Relaxed surfaces of NbOsSb (F-43m)

Miller indices refer to the conventional cell with roughly a = 6.2 Å. A slab's termination, or an adsorbate's site, needn't be the most stable one. Unless it was free, the lattice is the bulk crystal's, which may come from another functional.

A (111) slab (4 Nb, 4 Os and 4 Sb atoms), relaxed in r2SCAN with the first 6 atoms held:
12
Lattice="4.3841 0 0 -2.1921 3.7967 0 0 0 27.3086" pbc="T T F"
Sb 2.192 1.266 10.97
Os 0 0 11.865
Nb 0 2.531 12.759
Sb 0 0 14.549
Os 0 2.531 15.444
Nb 2.192 1.266 16.339
Sb 0 2.531 7.506
Os 2.192 1.266 8.329
Nb 0 0 9.163
Sb 0 2.531 18.166
Os 2.192 1.266 19.012
Nb 0 0 19.788

A (110) slab (7 Nb, 7 Os and 7 Sb atoms), relaxed in r2SCAN:
21
Lattice="4.3841 0 0 0 6.2001 0 0 0 27.9323" pbc="T T F"
Sb 0 3.235 7.188
Nb 0 0.027 7.516
Os 2.192 1.528 7.562
Nb 2.192 3.047 9.516
Os 0 4.668 9.561
Sb 2.192 6.152 9.636
Os 2.192 1.533 11.787
Sb 0 3.09 11.758
Nb 0 6.188 11.787
Nb 2.192 3.092 13.966
Os 0 4.641 13.966
Sb 2.192 6.184 13.966
Os 2.192 1.533 16.145
Nb 0 6.188 16.146
Sb 0 3.09 16.174
Sb 2.192 6.152 18.296
Nb 2.192 3.047 18.416
Os 0 4.668 18.371
Nb 0 0.027 20.416
Os 2.192 1.528 20.371
Sb 0 3.235 20.744

A (331) slab (10 Nb, 10 Os and 10 Sb atoms), relaxed in r2SCAN with the first 12 atoms held:
30
Lattice="4.3841 0 0 2.1921 9.5549 0 0 0 28.2927" pbc="T T F"
Sb 4.384 4.023 11.657
Os 2.192 2.514 12.013
Nb 4.384 1.006 12.368
Sb 2.192 7.543 13.08
Os 4.384 6.035 13.435
Nb 2.192 4.526 13.791
Sb 2.192 1.509 14.502
Os 0 0 14.858
Nb 4.384 8.046 15.213
Sb 4.384 5.029 15.924
Os 2.192 3.52 16.28
Nb 4.384 2.012 16.636
Sb 4.384 2.877 7.469
Os 2.192 1.45 7.936
Nb 2.192 9.503 8.225
Sb 2.192 6.547 8.694
Os 4.384 4.99 9.179
Nb 2.192 3.503 9.469
Sb 2.192 0.461 10.321
Os 2.192 8.544 10.58
Nb 4.384 6.99 10.899
Sb 2.192 8.549 17.359
Os 4.384 7.084 17.704
Nb 2.192 5.537 18.088
Sb 2.192 2.44 18.743
Os 4.384 1.007 19.129
Nb 4.384 9.031 19.442
Os 2.192 4.475 20.344
Sb 4.384 6.202 20.357
Nb 4.384 3.092 20.714

A (100) slab (10 Nb, 10 Os and 10 Sb atoms), relaxed in r2SCAN:
30
Lattice="6.2001 0 0 0 6.2001 0 0 0 30.2802" pbc="T T F"
Os 1.55 4.65 7.776
Sb 3.272 0.172 8.796
Sb 6.028 2.928 8.796
Nb 3.001 3.199 9.052
Nb 0.099 6.101 9.052
Os 1.55 1.55 10.514
Os 4.65 4.65 10.514
Nb 3.106 0.006 12.01
Nb 6.194 3.094 12.01
Sb 6.196 0.004 12.069
Sb 3.104 3.096 12.069
Os 4.65 1.55 13.587
Os 1.55 4.65 13.591
Nb 0.001 0 15.14
Sb 3.1 0 15.14
Sb 0 3.1 15.14
Nb 3.099 3.1 15.14
Os 1.55 1.55 16.689
Os 4.65 4.65 16.693
Sb 3.104 3.104 18.211
Sb 6.196 6.196 18.211
Nb 6.194 3.106 18.27
Nb 3.106 6.194 18.27
Os 4.65 1.55 19.767
Os 1.55 4.65 19.767
Nb 0.099 0.099 21.228
Nb 3.001 3.001 21.228
Sb 6.028 3.272 21.485
Sb 3.272 6.028 21.485
Os 1.55 1.55 22.504
